Relaxed structures from a DFT study of N(CH3)2 adsorbed on Al/Rh-terminated RhAl(110)

They can include metastable forms and reference structures, such as a clean host or a free molecule. Learned potentials proposed many of the starting structures, and made any amorphous part.

A slab (Al32C2H6NRh32), relaxed in rev-vdW-DF2 with the first 32 atoms held:
73
Lattice="10.3569 0 0 -3.4523 9.7646 0 0 0 22.5" pbc="T T F"
Rh 0.863 1.221 6
Al 3.452 1.221 6
Rh 6.042 1.221 6
Al 8.631 1.221 6
Al 0 3.662 6
Rh 2.589 3.662 6
Al 5.178 3.662 6
Rh 7.768 3.662 6
Rh -0.863 6.103 6
Al 1.726 6.103 6
Rh 4.315 6.103 6
Al 6.905 6.103 6
Al -1.726 8.544 6
Rh 0.863 8.544 6
Al 3.452 8.544 6
Rh 6.042 8.544 6
Al 0 0 8.114
Rh 2.589 0 8.114
Al 5.178 0 8.114
Rh 7.768 0 8.114
Rh -0.863 2.441 8.114
Al 1.726 2.441 8.114
Rh 4.315 2.441 8.114
Al 6.905 2.441 8.114
Al -1.726 4.882 8.114
Rh 0.863 4.882 8.114
Al 3.452 4.882 8.114
Rh 6.042 4.882 8.114
Rh -2.589 7.324 8.114
Al 0 7.324 8.114
Rh 2.589 7.324 8.114
Al 5.179 7.324 8.114
Rh 0.868 1.217 10.179
Al 3.461 1.225 10.24
Rh 6.045 1.218 10.183
Al 8.622 1.207 10.236
Rh 2.578 3.682 10.199
Al 5.185 3.663 10.244
Rh 7.785 3.667 10.214
Rh -0.859 6.085 10.211
Rh 4.314 6.1 10.191
Al 6.902 6.099 10.248
Al -1.728 8.542 10.225
Rh 0.872 8.544 10.173
Al 3.452 8.537 10.244
Rh 6.032 8.544 10.177
Al 0.001 3.667 10.257
Al 1.724 6.091 10.274
Rh -0.839 2.373 12.222
Rh 4.334 2.439 12.248
Rh -2.584 7.335 12.223
Rh -0.853 9.758 12.238
Rh 0.876 4.778 12.343
Rh 6.05 4.873 12.258
Al 0.017 7.342 12.316
Rh 2.592 7.327 12.259
Rh 4.306 9.742 12.254
Al 5.183 0.006 12.445
Al 1.784 2.401 12.385
Al 6.91 2.433 12.408
Al 5.189 7.313 12.435
Al 6.907 9.73 12.417
Al 3.453 4.877 12.453
Al 8.598 4.947 12.64
N -0.521 4.834 14.147
H -0.738 2.694 14.292
H -0.478 6.914 14.638
C -0.506 3.584 14.926
C -0.316 5.93 15.107
H 0.48 3.408 15.391
H 0.704 5.906 15.526
H -1.277 3.614 15.72
H -1.046 5.851 15.935

A slab (Al32C2H6NRh32), relaxed in rev-vdW-DF2 with the first 32 atoms held:
73
Lattice="10.3569 0 0 -3.4523 9.7646 0 0 0 22.5" pbc="T T F"
Rh 0.863 1.221 6
Al 3.452 1.221 6
Rh 6.042 1.221 6
Al 8.631 1.221 6
Al 0 3.662 6
Rh 2.589 3.662 6
Al 5.178 3.662 6
Rh 7.768 3.662 6
Rh -0.863 6.103 6
Al 1.726 6.103 6
Rh 4.315 6.103 6
Al 6.905 6.103 6
Al -1.726 8.544 6
Rh 0.863 8.544 6
Al 3.452 8.544 6
Rh 6.042 8.544 6
Al 0 0 8.114
Rh 2.589 0 8.114
Al 5.178 0 8.114
Rh 7.768 0 8.114
Rh -0.863 2.441 8.114
Al 1.726 2.441 8.114
Rh 4.315 2.441 8.114
Al 6.905 2.441 8.114
Al -1.726 4.882 8.114
Rh 0.863 4.882 8.114
Al 3.452 4.882 8.114
Rh 6.042 4.882 8.114
Rh -2.589 7.324 8.114
Al 0 7.324 8.114
Rh 2.589 7.324 8.114
Al 5.179 7.324 8.114
Rh 0.869 1.217 10.179
Al 3.454 1.223 10.225
Rh 6.06 1.223 10.211
Rh 7.768 3.643 10.213
Al 0.01 3.675 10.236
Rh 2.586 3.67 10.177
Al 5.181 3.665 10.248
Rh -0.859 6.101 10.183
Al 1.732 6.106 10.244
Rh 4.318 6.105 10.191
Al 6.906 6.097 10.244
Al -1.727 8.535 10.24
Rh 0.866 8.536 10.173
Rh 6.019 8.548 10.199
Al 8.626 1.218 10.256
Al 3.462 8.55 10.274
Rh -0.791 2.442 12.221
Rh 4.307 2.433 12.223
Rh -2.581 7.306 12.248
Rh -0.854 9.757 12.238
Rh 7.87 0.022 12.343
Rh 0.881 4.898 12.254
Rh 6.053 4.877 12.258
Rh 2.587 7.32 12.259
Al 1.714 9.743 12.316
Al 1.76 2.451 12.417
Al -1.716 4.88 12.408
Al 3.466 4.876 12.435
Al -0.004 7.317 12.445
Al -3.395 9.724 12.384
Al 5.184 7.324 12.453
Al 6.834 2.449 12.642
N 7.355 1.319 14.148
H 9.298 2.243 14.293
H 5.411 0.577 14.639
C 8.54 1.72 14.926
C 6.392 0.759 15.109
H 9.039 0.847 15.383
H 3.306 9.573 15.529
H 8.256 2.43 15.726
H 6.219 1.475 15.934

A slab (Al32C2H6NRh32), relaxed in rev-vdW-DF2 with the first 32 atoms held:
73
Lattice="10.3569 0 0 -3.4523 9.7646 0 0 0 22.5" pbc="T T F"
Rh 0.863 1.221 6
Al 3.452 1.221 6
Rh 6.042 1.221 6
Al 8.631 1.221 6
Al 0 3.662 6
Rh 2.589 3.662 6
Al 5.178 3.662 6
Rh 7.768 3.662 6
Rh -0.863 6.103 6
Al 1.726 6.103 6
Rh 4.315 6.103 6
Al 6.905 6.103 6
Al -1.726 8.544 6
Rh 0.863 8.544 6
Al 3.452 8.544 6
Rh 6.042 8.544 6
Al 0 0 8.114
Rh 2.589 0 8.114
Al 5.178 0 8.114
Rh 7.768 0 8.114
Rh -0.863 2.441 8.114
Al 1.726 2.441 8.114
Rh 4.315 2.441 8.114
Al 6.905 2.441 8.114
Al -1.726 4.882 8.114
Rh 0.863 4.882 8.114
Al 3.452 4.882 8.114
Rh 6.042 4.882 8.114
Rh -2.589 7.324 8.114
Al 0 7.324 8.114
Rh 2.589 7.324 8.114
Al 5.179 7.324 8.114
Rh 0.863 1.221 10.182
Al 3.463 1.215 10.245
Rh 6.042 1.221 10.187
Al 8.62 1.226 10.245
Al -0.003 3.66 10.231
Rh 2.605 3.651 10.164
Al 5.187 3.654 10.245
Rh 7.774 3.671 10.195
Al 1.727 6.106 10.231
Rh 4.315 6.103 10.182
Al 6.904 6.1 10.231
Al -1.724 8.546 10.231
Rh 0.857 8.535 10.195
Al 3.443 8.552 10.245
Rh 6.026 8.555 10.164
Rh -0.863 6.103 10.295
Rh -0.872 2.469 12.241
Rh 1.016 4.774 12.215
Rh 6.07 4.884 12.241
Rh 2.561 7.322 12.241
Rh 7.615 7.432 12.215
Rh -0.855 9.737 12.241
Rh 7.752 0.011 12.257
Rh 4.331 2.43 12.257
Al 10.317 0.067 12.417
Al 1.766 2.375 12.418
Al 3.528 4.867 12.418
Al 5.102 7.339 12.417
Al 6.907 2.444 12.469
Al -1.686 4.939 12.543
Al -0.04 7.267 12.543
Al 1.724 9.762 12.469
N -0.864 6.104 14.034
H 0.883 4.866 14.29
H 7.745 7.34 14.287
C 0.116 5.411 14.897
C -1.844 6.797 14.896
H -0.376 4.653 15.533
H 0.668 6.127 15.531
H 7.96 6.081 15.53
H -1.353 7.555 15.531
